Relaxed structures from a DFT study of Mo(CH2CHCHCH2)3 adsorbed on Mo(110)

They can include metastable forms and reference structures, such as a clean host or a free molecule. Learned potentials proposed many of the starting structures, and made any amorphous part.

A slab (C12H18Mo101), relaxed in rev-vdW-DF2 with the first 50 atoms held:
131
Lattice="13.6343 0 0 -4.5448 12.8545 0 0 0 25" pbc="T T F"
Mo 0 0 6
Mo 2.727 0 6
Mo 5.454 0 6
Mo 8.181 0 6
Mo 10.907 0 6
Mo -0.909 2.571 6
Mo 1.818 2.571 6
Mo 4.545 2.571 6
Mo 7.272 2.571 6
Mo 9.998 2.571 6
Mo -1.818 5.142 6
Mo 0.909 5.142 6
Mo 3.636 5.142 6
Mo 6.363 5.142 6
Mo 9.089 5.142 6
Mo -2.727 7.713 6
Mo 0 7.713 6
Mo 2.727 7.713 6
Mo 5.454 7.713 6
Mo 8.181 7.713 6
Mo -3.636 10.284 6
Mo -0.909 10.284 6
Mo 1.818 10.284 6
Mo 4.545 10.284 6
Mo 7.272 10.284 6
Mo 0.909 1.286 8.226
Mo 3.636 1.286 8.226
Mo 6.363 1.286 8.226
Mo 9.089 1.286 8.226
Mo 11.816 1.286 8.226
Mo 0 3.856 8.226
Mo 2.727 3.856 8.226
Mo 5.454 3.856 8.226
Mo 8.181 3.856 8.226
Mo 10.907 3.856 8.226
Mo -0.909 6.427 8.226
Mo 1.818 6.427 8.226
Mo 4.545 6.427 8.226
Mo 7.272 6.427 8.226
Mo 9.999 6.427 8.226
Mo -1.818 8.998 8.226
Mo 0.909 8.998 8.226
Mo 3.636 8.998 8.226
Mo 6.363 8.998 8.226
Mo 9.089 8.998 8.226
Mo -2.727 11.569 8.226
Mo 0 11.569 8.226
Mo 2.727 11.569 8.226
Mo 5.454 11.569 8.226
Mo 8.181 11.569 8.226
Mo 5.455 0.003 10.429
Mo 10.899 0.007 10.433
Mo -2.721 7.708 10.445
Mo 0.008 0 10.458
Mo -0.894 2.567 10.458
Mo 1.818 2.585 10.454
Mo 4.547 2.568 10.453
Mo 7.277 2.569 10.456
Mo 10.004 2.559 10.464
Mo 3.637 5.139 10.463
Mo 6.366 5.14 10.456
Mo 9.089 5.138 10.452
Mo 11.815 5.137 10.459
Mo 0.909 5.159 10.455
Mo 0.003 7.718 10.459
Mo 2.734 7.704 10.461
Mo 5.457 7.712 10.47
Mo 8.191 7.715 10.458
Mo -0.923 10.293 10.461
Mo 1.817 10.276 10.45
Mo 4.536 10.276 10.468
Mo 7.243 10.294 10.455
Mo 9.994 10.285 10.451
Mo 3.653 12.845 10.485
Mo -1.814 12.853 10.45
Mo 0.974 1.287 12.635
Mo 3.687 1.292 12.564
Mo 6.354 1.293 12.599
Mo 11.866 1.292 12.637
Mo -0.025 3.887 12.615
Mo 2.753 3.878 12.573
Mo 5.471 3.867 12.605
Mo 8.173 3.856 12.606
Mo 10.842 3.879 12.58
Mo -0.914 6.407 12.603
Mo 1.823 6.44 12.597
Mo 4.552 6.428 12.609
Mo 7.278 6.413 12.607
Mo 9.998 6.429 12.608
Mo 6.416 8.949 12.587
Mo 9.114 8.95 12.568
Mo -1.823 8.986 12.595
Mo 0.885 8.975 12.571
Mo 3.688 9.014 12.633
Mo -0.013 11.568 12.595
Mo 2.624 11.573 12.576
Mo 8.176 11.581 12.614
Mo 9.052 1.233 12.672
Mo -2.73 11.578 12.698
Mo 5.499 11.585 12.761
C -0.282 2.155 14.312
C 3.82 10.776 14.344
C 9.433 11.533 14.517
H 8.556 0.566 14.591
H 12.249 1.905 14.615
H 2.823 11.316 14.584
H 8.204 11.513 14.588
C 9.61 0.088 14.691
H -0.162 3.195 14.739
C -3.332 12.748 14.663
H 3.738 9.747 14.784
C 4.956 11.517 14.899
C 0.763 1.293 14.975
H 9.734 10.681 15.137
H -2.433 12.553 15.268
H 10.443 1.935 15.389
H 1.516 1.861 15.528
C 10.505 0.858 15.632
H 5.621 11.026 15.615
Mo 12.667 0.261 15.778
H 10.063 0.764 16.641
H 8.024 10.435 17.044
C 8.364 11.445 17.288
H 0.125 2.383 17.524
C -0.059 1.307 17.579
H 9.405 11.492 17.625
C 7.401 12.361 17.784
H 0.821 0.717 17.856
C 12.274 0.877 17.93
H 6.354 12.062 17.882
H 11.479 1.596 18.142

A slab (C12H18Mo101), relaxed in rev-vdW-DF2 with the first 50 atoms held:
131
Lattice="13.6343 0 0 -4.5448 12.8545 0 0 0 25" pbc="T T F"
Mo 0 0 6
Mo 2.727 0 6
Mo 5.454 0 6
Mo 8.181 0 6
Mo 10.907 0 6
Mo -0.909 2.571 6
Mo 1.818 2.571 6
Mo 4.545 2.571 6
Mo 7.272 2.571 6
Mo 9.998 2.571 6
Mo -1.818 5.142 6
Mo 0.909 5.142 6
Mo 3.636 5.142 6
Mo 6.363 5.142 6
Mo 9.089 5.142 6
Mo -2.727 7.713 6
Mo 0 7.713 6
Mo 2.727 7.713 6
Mo 5.454 7.713 6
Mo 8.181 7.713 6
Mo -3.636 10.284 6
Mo -0.909 10.284 6
Mo 1.818 10.284 6
Mo 4.545 10.284 6
Mo 7.272 10.284 6
Mo 0.909 1.286 8.226
Mo 3.636 1.286 8.226
Mo 6.363 1.286 8.226
Mo 9.089 1.286 8.226
Mo 11.816 1.286 8.226
Mo 0 3.856 8.226
Mo 2.727 3.856 8.226
Mo 5.454 3.856 8.226
Mo 8.181 3.856 8.226
Mo 10.907 3.856 8.226
Mo -0.909 6.427 8.226
Mo 1.818 6.427 8.226
Mo 4.545 6.427 8.226
Mo 7.272 6.427 8.226
Mo 9.999 6.427 8.226
Mo -1.818 8.998 8.226
Mo 0.909 8.998 8.226
Mo 3.636 8.998 8.226
Mo 6.363 8.998 8.226
Mo 9.089 8.998 8.226
Mo -2.727 11.569 8.226
Mo 0 11.569 8.226
Mo 2.727 11.569 8.226
Mo 5.454 11.569 8.226
Mo 8.181 11.569 8.226
Mo 2.735 0.005 10.445
Mo 10.918 0.018 10.441
Mo 7.273 2.588 10.445
Mo -0.008 7.714 10.45
Mo -3.639 10.292 10.447
Mo -0.911 10.295 10.448
Mo 4.548 10.272 10.414
Mo 8.171 0.017 10.472
Mo 1.812 2.567 10.459
Mo 4.557 2.566 10.463
Mo 9.987 2.576 10.456
Mo 12.723 2.571 10.463
Mo 0.907 5.142 10.465
Mo 3.645 5.137 10.451
Mo 9.09 5.143 10.458
Mo 11.81 5.137 10.462
Mo 6.367 5.151 10.454
Mo 2.728 7.698 10.454
Mo 5.44 7.734 10.489
Mo 8.174 7.708 10.451
Mo 10.903 7.714 10.456
Mo 1.831 10.256 10.456
Mo 7.272 10.281 10.475
Mo -4.536 12.843 10.452
Mo 0.905 12.853 10.456
Mo 0.888 1.306 12.588
Mo 3.591 1.339 12.573
Mo 11.84 1.305 12.569
Mo 5.47 3.837 12.597
Mo 0 3.876 12.607
Mo 2.729 3.854 12.603
Mo 8.171 3.857 12.585
Mo 10.89 3.856 12.588
Mo -0.923 6.401 12.607
Mo 1.823 6.407 12.555
Mo 4.573 6.387 12.581
Mo 7.283 6.445 12.589
Mo 10.007 6.442 12.608
Mo -1.756 8.959 12.575
Mo 0.87 8.971 12.558
Mo 9.142 9.001 12.606
Mo 2.719 11.453 12.568
Mo -2.711 11.555 12.609
Mo -0.035 11.625 12.626
Mo 5.463 11.598 12.574
Mo 6.397 1.26 12.72
Mo 9.053 1.256 12.68
Mo 6.326 9.016 12.655
Mo 8.184 11.566 12.695
Mo 3.668 9.024 12.845
C 1.537 12.457 14.242
C 9.481 10.701 14.335
H 2.149 11.431 14.415
C 9.657 0.097 14.535
H 3.271 7.756 14.534
H 5.697 11.867 14.477
H 9.571 9.589 14.588
H -3.179 11.155 14.691
C 7.06 0.581 14.769
H 0.57 12.298 14.786
Mo 4.278 10.64 15.049
C 8.316 11.289 15.036
H 10.472 0.542 15.14
C 3.044 8.725 15.081
H 1.954 8.831 15.218
H 7.419 9.371 15.214
C 8.376 0.008 15.295
H 6.655 1.363 15.43
C 7.306 10.433 15.496
H 8.423 12.278 15.492
H 1.662 10.513 16.245
H 8.517 0.311 16.346
C 3.866 8.856 16.269
C 6.22 10.732 16.364
H 4.679 8.155 16.471
C 2.574 10.845 16.745
H 6.255 11.715 16.857
C 3.553 9.924 17.149
H 6.031 9.921 17.071
H 2.459 11.767 17.316
H 4.176 10.118 18.023

A slab (C12H18Mo101), relaxed in rev-vdW-DF2 with the first 50 atoms held:
131
Lattice="13.6343 0 0 -4.5448 12.8545 0 0 0 25" pbc="T T F"
Mo 0 0 6
Mo 2.727 0 6
Mo 5.454 0 6
Mo 8.181 0 6
Mo 10.907 0 6
Mo -0.909 2.571 6
Mo 1.818 2.571 6
Mo 4.545 2.571 6
Mo 7.272 2.571 6
Mo 9.998 2.571 6
Mo -1.818 5.142 6
Mo 0.909 5.142 6
Mo 3.636 5.142 6
Mo 6.363 5.142 6
Mo 9.089 5.142 6
Mo -2.727 7.713 6
Mo 0 7.713 6
Mo 2.727 7.713 6
Mo 5.454 7.713 6
Mo 8.181 7.713 6
Mo -3.636 10.284 6
Mo -0.909 10.284 6
Mo 1.818 10.284 6
Mo 4.545 10.284 6
Mo 7.272 10.284 6
Mo 0.909 1.286 8.226
Mo 3.636 1.286 8.226
Mo 6.363 1.286 8.226
Mo 9.089 1.286 8.226
Mo 11.816 1.286 8.226
Mo 0 3.856 8.226
Mo 2.727 3.856 8.226
Mo 5.454 3.856 8.226
Mo 8.181 3.856 8.226
Mo 10.907 3.856 8.226
Mo -0.909 6.427 8.226
Mo 1.818 6.427 8.226
Mo 4.545 6.427 8.226
Mo 7.272 6.427 8.226
Mo 9.999 6.427 8.226
Mo -1.818 8.998 8.226
Mo 0.909 8.998 8.226
Mo 3.636 8.998 8.226
Mo 6.363 8.998 8.226
Mo 9.089 8.998 8.226
Mo -2.727 11.569 8.226
Mo 0 11.569 8.226
Mo 2.727 11.569 8.226
Mo 5.454 11.569 8.226
Mo 8.181 11.569 8.226
Mo -0.002 0.011 10.449
Mo 2.719 0.006 10.45
Mo -0.904 2.566 10.448
Mo 7.282 2.579 10.442
Mo 6.355 5.15 10.45
Mo -2.719 7.709 10.45
Mo 5.451 7.703 10.431
Mo 8.179 7.704 10.448
Mo 1.826 10.288 10.448
Mo 7.28 10.276 10.436
Mo 0.901 12.847 10.447
Mo 8.159 0.008 10.48
Mo 10.891 0.006 10.492
Mo 1.813 2.57 10.457
Mo 4.543 2.568 10.459
Mo 10.006 2.559 10.467
Mo -1.816 5.134 10.456
Mo 0.908 5.14 10.459
Mo 3.632 5.142 10.457
Mo 9.089 5.14 10.455
Mo 0.012 7.714 10.451
Mo 2.734 7.717 10.462
Mo -3.637 10.295 10.454
Mo -0.902 10.29 10.465
Mo 4.548 10.288 10.479
Mo 8.181 3.907 12.542
Mo 0.88 1.295 12.591
Mo 3.594 1.289 12.583
Mo 6.342 1.311 12.632
Mo 0.005 3.85 12.595
Mo 2.719 3.866 12.606
Mo 5.428 3.888 12.584
Mo 10.921 3.895 12.566
Mo -0.884 6.421 12.613
Mo 1.825 6.414 12.601
Mo 4.553 6.438 12.595
Mo 7.283 6.444 12.586
Mo 10.02 6.433 12.604
Mo -1.734 8.946 12.588
Mo 0.928 9 12.595
Mo 3.628 8.982 12.594
Mo 6.401 9.015 12.601
Mo 9.219 8.963 12.591
Mo -2.742 11.545 12.609
Mo -0.041 11.57 12.562
Mo 11.802 1.271 12.666
Mo 5.404 11.515 12.656
Mo 2.768 11.581 12.698
Mo 8.146 11.577 12.682
Mo 9.121 1.329 12.764
H 7.058 9.291 14.444
C 9.287 10.566 14.385
C 6.67 0.123 14.477
C 7.517 1.381 14.534
C 6.781 10.434 14.473
C 10.305 1.049 14.645
H 9.341 9.44 14.601
H 2.535 11.809 14.635
C 8.016 11.155 14.807
H -3.448 11.023 14.855
H 6.009 12.84 15.02
H 5.793 0.12 15.137
C 8.951 1.514 15.09
H 6.969 2.182 15.057
H 11.048 1.693 15.152
H 5.027 9.695 15.44
C 5.654 10.6 15.475
Mo 4.149 12.253 15.522
H 7.991 11.918 15.592
H 8.994 2.388 15.746
H 2.498 9.853 16.148
H 6.134 10.653 16.469
C 2.682 10.837 16.587
H 1.767 11.394 16.814
H 6.853 0.376 17.443
C 7.941 0.492 17.434
C 3.83 10.984 17.413
H 8.282 1.509 17.635
H 4.483 10.134 17.616
C 4.221 12.272 17.839
H 5.169 12.415 18.364

A slab (C12H18Mo101), relaxed in rev-vdW-DF2 with the first 50 atoms held:
131
Lattice="13.6343 0 0 -4.5448 12.8545 0 0 0 25" pbc="T T F"
Mo 0 0 6
Mo 2.727 0 6
Mo 5.454 0 6
Mo 8.181 0 6
Mo 10.907 0 6
Mo -0.909 2.571 6
Mo 1.818 2.571 6
Mo 4.545 2.571 6
Mo 7.272 2.571 6
Mo 9.998 2.571 6
Mo -1.818 5.142 6
Mo 0.909 5.142 6
Mo 3.636 5.142 6
Mo 6.363 5.142 6
Mo 9.089 5.142 6
Mo -2.727 7.713 6
Mo 0 7.713 6
Mo 2.727 7.713 6
Mo 5.454 7.713 6
Mo 8.181 7.713 6
Mo -3.636 10.284 6
Mo -0.909 10.284 6
Mo 1.818 10.284 6
Mo 4.545 10.284 6
Mo 7.272 10.284 6
Mo 0.909 1.286 8.226
Mo 3.636 1.286 8.226
Mo 6.363 1.286 8.226
Mo 9.089 1.286 8.226
Mo 11.816 1.286 8.226
Mo 0 3.856 8.226
Mo 2.727 3.856 8.226
Mo 5.454 3.856 8.226
Mo 8.181 3.856 8.226
Mo 10.907 3.856 8.226
Mo -0.909 6.427 8.226
Mo 1.818 6.427 8.226
Mo 4.545 6.427 8.226
Mo 7.272 6.427 8.226
Mo 9.999 6.427 8.226
Mo -1.818 8.998 8.226
Mo 0.909 8.998 8.226
Mo 3.636 8.998 8.226
Mo 6.363 8.998 8.226
Mo 9.089 8.998 8.226
Mo -2.727 11.569 8.226
Mo 0 11.569 8.226
Mo 2.727 11.569 8.226
Mo 5.454 11.569 8.226
Mo 8.181 11.569 8.226
Mo 1.811 2.567 10.448
Mo 4.537 2.564 10.45
Mo 7.278 2.566 10.443
Mo 9.088 5.141 10.446
Mo 11.811 5.143 10.448
Mo 3.629 5.152 10.444
Mo -2.729 7.716 10.447
Mo -0.91 10.282 10.443
Mo 9.079 12.844 10.444
Mo 0.91 12.851 10.432
Mo 2.719 0.007 10.46
Mo 8.181 0.001 10.453
Mo 10.907 -0.001 10.466
Mo 9.995 2.577 10.456
Mo 12.721 2.566 10.459
Mo 0.93 5.138 10.463
Mo 6.337 5.153 10.467
Mo 0.005 7.706 10.46
Mo 2.729 7.702 10.491
Mo 5.441 7.726 10.477
Mo 8.187 7.714 10.457
Mo -3.63 10.288 10.462
Mo 1.817 10.278 10.45
Mo 4.554 10.277 10.458
Mo 7.281 10.282 10.454
Mo 3.69 1.249 12.596
Mo 0.92 1.299 12.626
Mo 6.374 1.288 12.607
Mo 9.109 1.298 12.607
Mo 11.823 1.291 12.594
Mo 5.492 3.787 12.576
Mo 8.22 3.827 12.601
Mo -0.072 3.908 12.588
Mo 10.905 3.864 12.607
Mo 7.353 6.398 12.577
Mo 10.002 6.43 12.617
Mo -0.972 6.489 12.566
Mo -1.815 9.013 12.607
Mo 6.374 8.998 12.621
Mo 9.089 8.992 12.59
Mo 0.902 9.076 12.628
Mo -2.719 11.556 12.585
Mo -0.006 11.59 12.588
Mo 2.735 11.639 12.558
Mo 5.466 11.595 12.571
Mo 8.193 11.573 12.592
Mo 2.725 3.808 12.688
Mo 1.819 6.364 12.727
Mo 3.607 9.062 12.676
Mo 4.532 6.411 12.827
H 5.97 5.35 13.555
H 0.592 6.468 14.236
C 2.376 2.15 14.367
C 4.864 8.231 14.414
C 1.38 4.43 14.509
C 2.198 9.04 14.546
H 1.364 1.663 14.626
H 0.363 3.895 14.601
H 5.798 8.812 14.714
H 3.172 1.507 14.819
C 2.47 3.538 14.837
C 4.925 6.808 14.874
H 1.572 8.131 14.872
C 3.647 9.025 14.945
C 1.306 5.85 15.018
H 1.745 9.891 15.084
H 5.823 6.482 15.404
H 3.281 3.841 15.498
H 3.945 9.874 15.566
Mo 3.039 6.983 15.697
H 0.537 5.929 15.813
H 4.512 4.704 16.928
C 4.09 5.671 17.209
H 2.084 4.845 17.551
C 2.72 5.734 17.584
C 2.858 8.188 17.57
H 2.311 9.134 17.565
H 4.818 6.33 17.692
C 2.111 6.992 17.78
H 1.022 7.036 17.873
H 3.883 8.275 17.947

A slab (C12H18Mo101), relaxed in rev-vdW-DF2 with the first 50 atoms held:
131
Lattice="13.6343 0 0 -4.5448 12.8545 0 0 0 25" pbc="T T F"
Mo 0 0 6
Mo 2.727 0 6
Mo 5.454 0 6
Mo 8.181 0 6
Mo 10.907 0 6
Mo -0.909 2.571 6
Mo 1.818 2.571 6
Mo 4.545 2.571 6
Mo 7.272 2.571 6
Mo 9.998 2.571 6
Mo -1.818 5.142 6
Mo 0.909 5.142 6
Mo 3.636 5.142 6
Mo 6.363 5.142 6
Mo 9.089 5.142 6
Mo -2.727 7.713 6
Mo 0 7.713 6
Mo 2.727 7.713 6
Mo 5.454 7.713 6
Mo 8.181 7.713 6
Mo -3.636 10.284 6
Mo -0.909 10.284 6
Mo 1.818 10.284 6
Mo 4.545 10.284 6
Mo 7.272 10.284 6
Mo 0.909 1.286 8.226
Mo 3.636 1.286 8.226
Mo 6.363 1.286 8.226
Mo 9.089 1.286 8.226
Mo 11.816 1.286 8.226
Mo 0 3.856 8.226
Mo 2.727 3.856 8.226
Mo 5.454 3.856 8.226
Mo 8.181 3.856 8.226
Mo 10.907 3.856 8.226
Mo -0.909 6.427 8.226
Mo 1.818 6.427 8.226
Mo 4.545 6.427 8.226
Mo 7.272 6.427 8.226
Mo 9.999 6.427 8.226
Mo -1.818 8.998 8.226
Mo 0.909 8.998 8.226
Mo 3.636 8.998 8.226
Mo 6.363 8.998 8.226
Mo 9.089 8.998 8.226
Mo -2.727 11.569 8.226
Mo 0 11.569 8.226
Mo 2.727 11.569 8.226
Mo 5.454 11.569 8.226
Mo 8.181 11.569 8.226
Mo 13.62 0.01 10.442
Mo 7.301 2.601 10.428
Mo 3.658 5.138 10.446
Mo 11.802 5.134 10.446
Mo 6.363 5.159 10.431
Mo -0.009 7.697 10.441
Mo -0.905 10.255 10.449
Mo 7.259 10.287 10.45
Mo 0.911 12.851 10.45
Mo 8.15 0.007 10.478
Mo 10.888 0.015 10.471
Mo -0.894 2.57 10.458
Mo 1.829 2.57 10.452
Mo 4.559 2.552 10.476
Mo 10.009 2.579 10.452
Mo 0.915 5.146 10.465
Mo 9.092 5.166 10.454
Mo 2.72 7.715 10.466
Mo 5.452 7.713 10.45
Mo 8.17 7.722 10.457
Mo 10.895 7.709 10.464
Mo 1.797 10.301 10.467
Mo 4.527 10.28 10.458
Mo 9.992 10.285 10.45
Mo -1.812 12.846 10.472
Mo 8.22 3.916 12.536
Mo 11.831 1.272 12.649
Mo 2.679 3.834 12.629
Mo -0.043 3.885 12.571
Mo 5.449 3.855 12.635
Mo 10.902 3.903 12.567
Mo -0.903 6.447 12.626
Mo 1.869 6.373 12.607
Mo 4.556 6.413 12.6
Mo 7.257 6.45 12.591
Mo 10 6.476 12.594
Mo 3.672 8.965 12.579
Mo 6.366 9.002 12.607
Mo 9.057 9.003 12.615
Mo -1.882 9.064 12.605
Mo 2.669 11.507 12.647
Mo -2.799 11.585 12.573
Mo 5.488 11.567 12.616
Mo 8.17 11.584 12.591
Mo 3.595 1.228 12.663
Mo 0.909 1.321 12.654
Mo 9.14 1.304 12.71
Mo 6.414 1.413 12.695
Mo 0.897 8.927 12.662
Mo -0.061 11.528 12.716
C 2.532 2.175 14.382
C 0.561 7.318 14.361
H 5.133 3.693 14.53
C -0.418 9.617 14.5
C 9.467 0.1 14.565
Mo 5.555 0.247 14.574
C 10.38 1.253 14.608
H -0.456 6.845 14.627
H -1.45 9.129 14.626
H 3.257 10.908 14.613
H 5.455 11.94 14.649
H 1.509 1.84 14.726
H 2.57 3.278 14.672
H 11.45 0.952 14.783
C 5.712 2.698 14.793
H 1.35 6.671 14.821
C 0.669 8.714 14.815
C -0.403 11.041 14.953
C 3.577 1.384 15.145
C 2.762 11.801 15.121
C 8.17 0.095 15.226
H -1.411 11.391 15.213
H 10.117 2.091 15.268
H 6.621 3.022 15.317
H 1.456 9.005 15.518
C 4.817 1.924 15.678
H 3.097 0.644 15.801
H 0.245 11.164 15.844
H 8.027 0.813 16.044
H 2.308 11.426 16.054
H 5.025 1.893 16.755
